Relaxed structures from a DFT study of the reaction RuO4 → RuO3* + O* (dissociative adsorption) on bare TiN(100)

They can include metastable forms and reference structures, such as a clean host or a free molecule. Learned potentials proposed many of the starting structures, and made any amorphous part.

A slab (N52O4RuTi52), relaxed in r2SCAN+rVV10 with the first 52 atoms held:
109
Lattice="10.77 0 0 0 10.77 0 0 0 22.5" pbc="T T F"
N 0 0 6
Ti 2.071 0.414 6
N 4.142 0.828 6
Ti 6.213 1.243 6
N 8.285 1.657 6
Ti 10.356 2.071 6
N 1.657 2.485 6
Ti 3.728 2.9 6
N 5.799 3.314 6
Ti 7.87 3.728 6
N 9.941 4.142 6
Ti 1.243 4.557 6
N 3.314 4.971 6
Ti 5.385 5.385 6
N 7.456 5.799 6
Ti 9.527 6.213 6
N 0.828 6.628 6
Ti 2.9 7.042 6
N 4.971 7.456 6
Ti 7.042 7.87 6
N 9.113 8.285 6
Ti 0.414 8.699 6
N 2.485 9.113 6
Ti 4.557 9.527 6
N 6.628 9.941 6
Ti 8.699 10.356 6
Ti 0 0 8.112
N 2.071 0.414 8.112
Ti 4.142 0.828 8.112
N 6.213 1.243 8.112
Ti 8.285 1.657 8.112
N 10.356 2.071 8.112
Ti 1.657 2.485 8.112
N 3.728 2.9 8.112
Ti 5.799 3.314 8.112
N 7.87 3.728 8.112
Ti 9.941 4.142 8.112
N 1.243 4.557 8.112
Ti 3.314 4.971 8.112
N 5.385 5.385 8.112
Ti 7.456 5.799 8.112
N 9.527 6.213 8.112
Ti 0.828 6.628 8.112
N 2.9 7.042 8.112
Ti 4.971 7.456 8.112
N 7.042 7.87 8.112
Ti 9.113 8.285 8.112
N 0.414 8.699 8.112
Ti 2.485 9.113 8.112
N 4.557 9.527 8.112
Ti 6.628 9.941 8.112
N 8.699 10.356 8.112
N 0.007 0.005 10.244
Ti 2.103 0.466 10.219
N 4.141 0.833 10.237
Ti 6.162 1.274 10.219
Ti 10.392 2.078 10.217
N 1.662 2.487 10.237
N 5.795 3.312 10.237
Ti 7.834 3.721 10.217
Ti 1.294 4.525 10.219
N 3.316 4.966 10.237
Ti 5.353 5.334 10.219
N 7.449 5.794 10.244
Ti 9.536 6.215 10.225
N 0.833 6.62 10.244
Ti 2.907 7.006 10.217
Ti 7.044 7.862 10.225
N 9.113 8.285 10.232
Ti 0.412 8.708 10.225
Ti 4.549 9.563 10.217
N 6.623 9.949 10.244
Ti 8.69 10.354 10.225
N 8.283 1.657 10.253
Ti 3.728 2.9 10.346
N 9.943 4.142 10.253
N 4.971 7.454 10.253
N 2.486 9.115 10.253
Ti 8.287 1.644 12.233
Ti 9.939 4.155 12.233
Ti 7.466 5.816 12.232
Ti 0.812 6.638 12.232
Ti 4.983 7.458 12.233
Ti 9.113 8.285 12.232
Ti 2.473 9.111 12.233
Ti 6.645 9.932 12.232
Ti 10.76 10.753 12.232
N 2.051 0.381 12.317
N 6.247 1.223 12.318
N 3.729 2.9 12.319
N 1.209 4.577 12.317
N 5.405 5.419 12.318
N 10.341 2.069 12.356
N 7.885 3.73 12.357
N 9.529 6.213 12.38
N 2.898 7.057 12.356
N 7.041 7.869 12.38
N 0.415 8.7 12.38
N 4.558 9.512 12.356
N 8.697 10.357 12.38
Ti 4.156 0.766 12.702
Ti 1.595 2.471 12.703
Ti 5.863 3.329 12.702
Ti 3.299 5.033 12.702
Ru 3.722 2.899 14.301
O 4.13 0.895 14.429
O 1.719 2.495 14.431
O 5.728 3.304 14.428
O 3.32 4.905 14.43

A slab (N52O4RuTi52), relaxed in r2SCAN+rVV10 with the first 52 atoms held:
109
Lattice="10.77 0 0 0 10.77 0 0 0 22.5" pbc="T T F"
N 0 0 6
Ti 2.071 0.414 6
N 4.142 0.828 6
Ti 6.214 1.243 6
N 8.285 1.657 6
Ti 10.356 2.071 6
N 1.657 2.485 6
Ti 3.728 2.9 6
N 5.799 3.314 6
Ti 7.87 3.728 6
N 9.942 4.142 6
Ti 1.243 4.557 6
N 3.314 4.971 6
Ti 5.385 5.385 6
N 7.456 5.799 6
Ti 9.527 6.214 6
N 0.828 6.628 6
Ti 2.9 7.042 6
N 4.971 7.456 6
Ti 7.042 7.87 6
N 9.113 8.285 6
Ti 0.414 8.699 6
N 2.485 9.113 6
Ti 4.557 9.527 6
N 6.628 9.942 6
Ti 8.699 10.356 6
Ti 0 0 8.112
N 2.071 0.414 8.112
Ti 4.142 0.828 8.112
N 6.214 1.243 8.112
Ti 8.285 1.657 8.112
N 10.356 2.071 8.112
Ti 1.657 2.485 8.112
N 3.728 2.9 8.112
Ti 5.799 3.314 8.112
N 7.87 3.728 8.112
Ti 9.942 4.142 8.112
N 1.243 4.557 8.112
Ti 3.314 4.971 8.112
N 5.385 5.385 8.112
Ti 7.456 5.799 8.112
N 9.527 6.214 8.112
Ti 0.828 6.628 8.112
N 2.9 7.042 8.112
Ti 4.971 7.456 8.112
N 7.042 7.87 8.112
Ti 9.113 8.285 8.112
N 0.414 8.699 8.112
Ti 2.485 9.113 8.112
N 4.557 9.527 8.112
Ti 6.628 9.942 8.112
N 8.699 10.356 8.112
N 0 0 10.232
Ti 2.069 0.423 10.224
Ti 6.206 1.279 10.217
N 8.28 1.664 10.244
Ti 10.347 2.07 10.225
N 1.664 2.49 10.244
Ti 3.76 2.951 10.219
N 5.798 3.318 10.236
Ti 7.819 3.76 10.219
Ti 1.279 4.564 10.217
N 3.319 4.972 10.237
N 7.452 5.798 10.236
Ti 9.491 6.206 10.217
Ti 2.951 7.01 10.219
N 4.972 7.452 10.236
Ti 7.01 7.819 10.219
N 9.106 8.28 10.244
Ti 0.423 8.701 10.225
N 2.49 9.106 10.244
Ti 4.564 9.491 10.217
Ti 8.701 10.347 10.224
N 4.143 0.83 10.253
N 9.94 4.143 10.253
Ti 5.385 5.385 10.348
N 0.83 6.628 10.253
N 6.628 9.94 10.253
Ti 0 0 12.232
Ti 4.13 0.826 12.233
Ti 8.302 1.648 12.232
Ti 1.647 2.468 12.232
Ti 9.944 4.13 12.233
Ti 0.826 6.641 12.233
Ti 9.123 8.302 12.232
Ti 2.468 9.123 12.231
Ti 6.641 9.943 12.233
N 3.708 2.866 12.318
N 7.904 3.708 12.318
N 5.386 5.384 12.319
N 2.866 7.062 12.317
N 7.062 7.905 12.317
N 2.072 0.416 12.38
N 6.215 1.228 12.357
N 10.354 2.072 12.38
N 1.228 4.555 12.356
N 9.542 6.215 12.356
N 0.416 8.698 12.38
N 4.555 9.542 12.356
N 8.698 10.354 12.38
Ti 5.814 3.25 12.702
Ti 3.252 4.956 12.702
Ti 7.518 5.814 12.702
Ti 4.957 7.517 12.703
Ru 5.383 5.393 14.301
O 5.79 3.387 14.428
O 3.38 4.985 14.429
O 7.388 5.794 14.429
O 4.98 7.395 14.431

A slab (N52O4RuTi52), relaxed in r2SCAN+rVV10 with the first 52 atoms held:
109
Lattice="10.77 0 0 0 10.77 0 0 0 22.5" pbc="T T F"
N 0 0 6
Ti 2.071 0.414 6
N 4.142 0.828 6
Ti 6.213 1.243 6
N 8.285 1.657 6
Ti 10.356 2.071 6
N 1.657 2.485 6
Ti 3.728 2.9 6
N 5.799 3.314 6
Ti 7.87 3.728 6
N 9.941 4.142 6
Ti 1.243 4.557 6
N 3.314 4.971 6
Ti 5.385 5.385 6
N 7.456 5.799 6
Ti 9.527 6.213 6
N 0.828 6.628 6
Ti 2.9 7.042 6
N 4.971 7.456 6
Ti 7.042 7.87 6
N 9.113 8.285 6
Ti 0.414 8.699 6
N 2.485 9.113 6
Ti 4.557 9.527 6
N 6.628 9.941 6
Ti 8.699 10.356 6
Ti 0 0 8.112
N 2.071 0.414 8.112
Ti 4.142 0.828 8.112
N 6.213 1.243 8.112
Ti 8.285 1.657 8.112
N 10.356 2.071 8.112
Ti 1.657 2.485 8.112
N 3.728 2.9 8.112
Ti 5.799 3.314 8.112
N 7.87 3.728 8.112
Ti 9.941 4.142 8.112
N 1.243 4.557 8.112
Ti 3.314 4.971 8.112
N 5.385 5.385 8.112
Ti 7.456 5.799 8.112
N 9.527 6.213 8.112
Ti 0.828 6.628 8.112
N 2.9 7.042 8.112
Ti 4.971 7.456 8.112
N 7.042 7.87 8.112
Ti 9.113 8.285 8.112
N 0.414 8.699 8.112
Ti 2.485 9.113 8.112
N 4.557 9.527 8.112
Ti 6.628 9.941 8.112
N 8.699 10.356 8.112
N 0.001 0.002 10.239
Ti 6.175 1.283 10.228
Ti 10.389 2.037 10.222
N 1.662 2.488 10.248
N 5.795 3.308 10.218
Ti 7.831 3.717 10.227
Ti 1.257 4.509 10.213
N 3.318 4.962 10.249
Ti 5.397 5.326 10.216
N 7.458 5.796 10.237
Ti 9.531 6.217 10.225
N 0.83 6.626 10.247
Ti 2.9 7.041 10.224
N 4.972 7.453 10.247
Ti 7.039 7.863 10.223
N 9.112 8.286 10.238
Ti 0.407 8.748 10.216
N 2.483 9.12 10.248
Ti 4.542 9.57 10.212
Ti 8.73 10.364 10.225
Ti 2.061 0.453 10.281
N 4.143 0.829 10.26
N 8.28 1.657 10.255
Ti 3.749 2.872 10.267
N 9.937 4.134 10.252
N 6.631 9.951 10.257
Ti 8.276 1.667 12.237
Ti 9.936 4.162 12.232
Ti 3.324 4.993 12.236
Ti 7.458 5.799 12.232
Ti 0.823 6.617 12.232
Ti 4.984 7.455 12.229
Ti 9.109 8.266 12.232
Ti 2.486 9.045 12.246
Ti 6.626 9.924 12.238
N 2.073 0.349 12.317
N 6.244 1.22 12.344
N 10.319 2.084 12.295
N 3.726 2.933 12.313
N 7.895 3.73 12.332
N 1.235 4.577 12.345
N 5.384 5.411 12.326
N 0.408 8.674 12.338
N 4.572 9.506 12.319
N 9.527 6.209 12.381
N 2.904 7.028 12.395
N 7.038 7.865 12.38
N 8.694 10.349 12.368
Ti 4.166 0.803 12.61
Ti 1.642 2.552 12.651
Ti 10.718 10.749 12.715
Ti 5.808 3.338 12.848
Ru 2.254 0.735 14.268
O 0.241 0.114 14.4
O 1.495 2.531 14.437
O 4.122 0.708 14.452
O 5.86 3.441 14.468

A slab (N52O4RuTi52), relaxed in r2SCAN+rVV10 with the first 52 atoms held:
109
Lattice="10.77 0 0 0 10.77 0 0 0 22.5" pbc="T T F"
N 0 0 6
Ti 2.071 0.414 6
N 4.142 0.828 6
Ti 6.213 1.243 6
N 8.285 1.657 6
Ti 10.356 2.071 6
N 1.657 2.485 6
Ti 3.728 2.9 6
N 5.799 3.314 6
Ti 7.87 3.728 6
N 9.941 4.142 6
Ti 1.243 4.557 6
N 3.314 4.971 6
Ti 5.385 5.385 6
N 7.456 5.799 6
Ti 9.527 6.213 6
N 0.828 6.628 6
Ti 2.9 7.042 6
N 4.971 7.456 6
Ti 7.042 7.87 6
N 9.113 8.285 6
Ti 0.414 8.699 6
N 2.485 9.113 6
Ti 4.557 9.527 6
N 6.628 9.941 6
Ti 8.699 10.356 6
Ti 0 0 8.112
N 2.071 0.414 8.112
Ti 4.142 0.828 8.112
N 6.213 1.243 8.112
Ti 8.285 1.657 8.112
N 10.356 2.071 8.112
Ti 1.657 2.485 8.112
N 3.728 2.9 8.112
Ti 5.799 3.314 8.112
N 7.87 3.728 8.112
Ti 9.941 4.142 8.112
N 1.243 4.557 8.112
Ti 3.314 4.971 8.112
N 5.385 5.385 8.112
Ti 7.456 5.799 8.112
N 9.527 6.213 8.112
Ti 0.828 6.628 8.112
N 2.9 7.042 8.112
Ti 4.971 7.456 8.112
N 7.042 7.87 8.112
Ti 9.113 8.285 8.112
N 0.414 8.699 8.112
Ti 2.485 9.113 8.112
N 4.557 9.527 8.112
Ti 6.628 9.941 8.112
N 8.699 10.356 8.112
N 10.767 0 10.246
Ti 2.112 0.418 10.215
Ti 10.352 2.073 10.221
N 1.667 2.487 10.248
Ti 3.788 2.885 10.234
N 5.797 3.315 10.216
Ti 7.814 3.713 10.218
N 9.933 4.14 10.241
Ti 1.253 4.562 10.223
N 7.452 5.801 10.248
Ti 9.517 6.207 10.226
N 0.835 6.628 10.24
Ti 2.95 7.057 10.216
N 4.97 7.455 10.233
Ti 6.987 7.884 10.226
N 9.102 8.281 10.243
Ti 0.415 8.697 10.223
N 2.493 9.115 10.247
N 6.627 9.945 10.248
Ti 8.652 10.346 10.217
N 4.144 0.832 10.259
Ti 6.183 1.248 10.267
N 8.276 1.655 10.25
N 3.319 4.964 10.251
Ti 5.385 5.377 10.256
Ti 4.595 9.541 10.282
Ti 10.763 0.005 12.228
Ti 8.296 1.68 12.236
Ti 1.638 2.487 12.234
Ti 9.957 4.147 12.231
Ti 3.294 4.965 12.24
Ti 7.475 5.793 12.237
Ti 0.807 6.617 12.231
Ti 9.138 8.274 12.231
Ti 2.422 9.084 12.244
N 2.046 0.419 12.317
N 6.248 1.255 12.31
N 3.698 2.916 12.342
N 7.896 3.736 12.332
N 5.38 5.405 12.35
N 2.882 7.026 12.341
N 7.061 7.845 12.295
N 4.492 9.505 12.319
N 8.722 10.359 12.343
N 10.353 2.071 12.381
N 1.243 4.556 12.376
N 9.521 6.207 12.38
N 0.401 8.695 12.393
Ti 4.109 0.842 12.607
Ti 6.699 9.95 12.649
Ti 4.971 7.406 12.73
Ti 5.816 3.331 12.859
Ru 4.798 9.824 14.269
O 4.988 7.738 14.413
O 6.744 9.819 14.439
O 4.034 0.759 14.451
O 5.89 3.38 14.479

A slab (N52O4RuTi52), relaxed in r2SCAN+rVV10 with the first 52 atoms held:
109
Lattice="10.77 0 0 0 10.77 0 0 0 22.5" pbc="T T F"
N 0 0 6
Ti 2.071 0.414 6
N 4.142 0.828 6
Ti 6.214 1.243 6
N 8.285 1.657 6
Ti 10.356 2.071 6
N 1.657 2.485 6
Ti 3.728 2.9 6
N 5.799 3.314 6
Ti 7.87 3.728 6
N 9.942 4.142 6
Ti 1.243 4.557 6
N 3.314 4.971 6
Ti 5.385 5.385 6
N 7.456 5.799 6
Ti 9.527 6.214 6
N 0.828 6.628 6
Ti 2.9 7.042 6
N 4.971 7.456 6
Ti 7.042 7.87 6
N 9.113 8.285 6
Ti 0.414 8.699 6
N 2.485 9.113 6
Ti 4.557 9.527 6
N 6.628 9.942 6
Ti 8.699 10.356 6
Ti 0 0 8.112
N 2.071 0.414 8.112
Ti 4.142 0.828 8.112
N 6.214 1.243 8.112
Ti 8.285 1.657 8.112
N 10.356 2.071 8.112
Ti 1.657 2.485 8.112
N 3.728 2.9 8.112
Ti 5.799 3.314 8.112
N 7.87 3.728 8.112
Ti 9.942 4.142 8.112
N 1.243 4.557 8.112
Ti 3.314 4.971 8.112
N 5.385 5.385 8.112
Ti 7.456 5.799 8.112
N 9.527 6.214 8.112
Ti 0.828 6.628 8.112
N 2.9 7.042 8.112
Ti 4.971 7.456 8.112
N 7.042 7.87 8.112
Ti 9.113 8.285 8.112
N 0.414 8.699 8.112
Ti 2.485 9.113 8.112
N 4.557 9.527 8.112
Ti 6.628 9.942 8.112
N 8.699 10.356 8.112
Ti 2.117 0.433 10.218
N 4.143 0.836 10.23
N 8.278 1.658 10.237
Ti 10.322 2.062 10.23
Ti 3.734 2.906 10.244
N 5.797 3.312 10.247
Ti 7.863 3.68 10.215
N 9.949 4.14 10.248
Ti 1.3 4.566 10.224
N 3.317 4.968 10.211
Ti 5.336 5.377 10.219
Ti 9.536 6.202 10.217
N 0.831 6.628 10.239
Ti 2.908 7.003 10.228
Ti 7.036 7.908 10.222
N 9.114 8.289 10.244
Ti 0.412 8.705 10.229
Ti 4.579 9.567 10.23
N 6.624 9.943 10.248
Ti 8.653 10.389 10.22
N 0.001 0.002 10.256
Ti 6.211 1.215 10.322
N 1.651 2.485 10.254
N 7.451 5.797 10.255
N 4.97 7.463 10.25
N 2.493 9.111 10.256
Ti 1.664 2.503 12.239
Ti 5.773 3.398 12.245
Ti 9.932 4.148 12.234
Ti 7.484 5.812 12.23
Ti 0.827 6.629 12.234
Ti 4.959 7.433 12.238
Ti 9.141 8.266 12.232
Ti 2.474 9.114 12.236
Ti 10.765 10.764 12.239
N 6.186 1.327 12.325
N 10.365 2.08 12.35
N 3.715 2.908 12.338
N 7.87 3.752 12.343
N 1.221 4.552 12.339
N 2.893 7.068 12.339
N 7.05 7.832 12.334
N 4.537 9.493 12.3
N 8.737 10.328 12.291
N 2.069 0.426 12.366
N 5.396 5.412 12.356
N 9.529 6.208 12.379
N 0.418 8.705 12.383
Ti 4.103 0.83 12.726
Ti 8.29 1.671 12.7
Ti 6.648 9.865 12.674
Ti 3.29 4.986 12.864
Ru 6.377 0.962 14.256
O 4.346 0.731 14.434
O 6.676 9.767 14.445
O 8.281 1.509 14.455
O 3.274 5.006 14.49

A slab (N52O4RuTi52, net moment 1.7 μB), relaxed in r2SCAN+rVV10 with the first 52 atoms held:
109
Lattice="10.77 0 0 0 10.77 0 0 0 22.5" pbc="T T F"
N 0 0 6
Ti 2.071 0.414 6
N 4.142 0.828 6
Ti 6.214 1.243 6
N 8.285 1.657 6
Ti 10.356 2.071 6
N 1.657 2.485 6
Ti 3.728 2.9 6
N 5.799 3.314 6
Ti 7.87 3.728 6
N 9.942 4.142 6
Ti 1.243 4.557 6
N 3.314 4.971 6
Ti 5.385 5.385 6
N 7.456 5.799 6
Ti 9.527 6.214 6
N 0.828 6.628 6
Ti 2.9 7.042 6
N 4.971 7.456 6
Ti 7.042 7.87 6
N 9.113 8.285 6
Ti 0.414 8.699 6
N 2.485 9.113 6
Ti 4.557 9.527 6
N 6.628 9.942 6
Ti 8.699 10.356 6
Ti 0 0 8.112
N 2.071 0.414 8.112
Ti 4.142 0.828 8.112
N 6.214 1.243 8.112
Ti 8.285 1.657 8.112
N 10.356 2.071 8.112
Ti 1.657 2.485 8.112
N 3.728 2.9 8.112
Ti 5.799 3.314 8.112
N 7.87 3.728 8.112
Ti 9.942 4.142 8.112
N 1.243 4.557 8.112
Ti 3.314 4.971 8.112
N 5.385 5.385 8.112
Ti 7.456 5.799 8.112
N 9.527 6.214 8.112
Ti 0.828 6.628 8.112
N 2.9 7.042 8.112
Ti 4.971 7.456 8.112
N 7.042 7.87 8.112
Ti 9.113 8.285 8.112
N 0.414 8.699 8.112
Ti 2.485 9.113 8.112
N 4.557 9.527 8.112
Ti 6.628 9.942 8.112
N 8.699 10.356 8.112
Ti 2.118 0.433 10.22
N 4.142 0.836 10.234
N 8.279 1.658 10.239
Ti 10.323 2.063 10.229
Ti 3.73 2.906 10.25
N 5.798 3.312 10.244
Ti 7.868 3.68 10.215
N 9.95 4.14 10.248
Ti 1.299 4.566 10.228
N 3.316 4.967 10.211
Ti 5.333 5.379 10.214
Ti 9.539 6.202 10.221
N 0.831 6.628 10.24
Ti 2.905 7.004 10.232
N 4.969 7.464 10.248
Ti 7.038 7.903 10.213
N 9.114 8.29 10.244
Ti 0.412 8.704 10.23
Ti 4.578 9.567 10.226
Ti 8.654 10.391 10.217
N 0.001 0.002 10.255
Ti 6.21 1.213 10.277
N 1.65 2.485 10.253
N 7.451 5.797 10.254
N 2.493 9.112 10.255
N 6.625 9.941 10.255
Ti 1.665 2.493 12.241
Ti 5.784 3.38 12.227
Ti 9.93 4.147 12.236
Ti 7.478 5.813 12.226
Ti 0.829 6.63 12.236
Ti 4.963 7.432 12.234
Ti 9.133 8.268 12.231
Ti 2.477 9.124 12.236
Ti 10.766 10.764 12.236
N 6.193 1.334 12.32
N 3.719 2.9 12.334
N 7.869 3.746 12.342
N 1.223 4.552 12.34
N 2.896 7.065 12.34
N 7.051 7.832 12.33
N 4.542 9.504 12.308
N 8.724 10.342 12.308
N 2.069 0.423 12.367
N 10.355 2.078 12.365
N 5.397 5.403 12.352
N 9.532 6.208 12.38
N 0.42 8.704 12.381
Ti 6.645 9.86 12.645
Ti 4.121 0.828 12.713
Ti 8.306 1.666 12.7
Ti 3.298 4.981 12.862
Ru 6.282 0.88 14.339
O 6.682 9.734 14.444
O 4.304 0.776 14.47
O 8.148 1.567 14.459
O 3.287 4.995 14.489
